Relaxed crystal structures

BiGaO3 (P31), relaxed in r2SCAN:
{"group": "P3_1", "cell": {"a": 5.577, "c": 7.015}, "sites": [["Bi", "3a", 0.61, 0.6379, 0.5225], ["Ga", "3a", 0.6804, 0.6532, -0.0379], ["O", "3a", 0.0228, 0.8024, 0.093], ["O", "3a", 0.4898, 0.804, 0.0907], ["O", "3a", 0.5067, 0.2915, 0.0836]]}

BiGaO3 (P1), relaxed in r2SCAN:
{"group": "P1", "cell": {"a": 5.925, "b": 5.91, "c": 7.248, "alpha": 77.87, "beta": 102.71, "gamma": 127.43}, "sites": [["Bi", "1a", 0.61, 0.6379, 0.5225], ["Bi", "1a", 0.3075, 1.001, 0.8557], ["Bi", "1a", -0.0478, 0.3119, 0.1888], ["Ga", "1a", 0.6452, 0.6601, 0.9708], ["Ga", "1a", 0.3003, -0.0175, 0.3049], ["Ga", "1a", 0.9589, 0.3083, 0.6375], ["O", "1a", 0.0264, 0.7845, 0.0905], ["O", "1a", 0.1778, 0.1353, 0.4148], ["O", "1a", 0.8365, 0.9283, 0.7536], ["O", "1a", 0.5292, 0.8193, 0.081], ["O", "1a", 0.1735, 0.6025, 0.4295], ["O", "1a", 0.341, 0.4355, 0.76], ["O", "1a", 0.5188, 0.2803, 0.0898], ["O", "1a", 0.6815, 0.106, 0.4185], ["O", "1a", 0.7995, 0.4238, 0.7475]]}

BiGaO3 (C2/c), relaxed in r2SCAN:
{"group": "C2/c", "cell": {"a": 9.465, "b": 5.577, "c": 9.595, "beta": 108.45}, "sites": [["Bi", "8f", 0.133, 0.2031, 0.1325], ["Ga", "4e", 0, 0.2483, 0.75], ["Ga", "4d", 0.25, 0.25, 0.5], ["O", "8f", 0.0891, 0.1923, 0.5908], ["O", "8f", 0.1523, 0.5349, 0.3666], ["O", "8f", 0.3562, 0.5334, 0.1554]]}

BiGaO3 (Cmcm), relaxed in r2SCAN:
{"group": "Cmcm", "cell": {"a": 3.142, "b": 10.165, "c": 7.472}, "sites": [["Bi", "4c", 0, 0.2722, 0.25], ["Ga", "4a", 0, 0, 0], ["O", "4c", 0, 0.9331, 0.25], ["O", "8f", 0, 0.6263, 0.463]]}
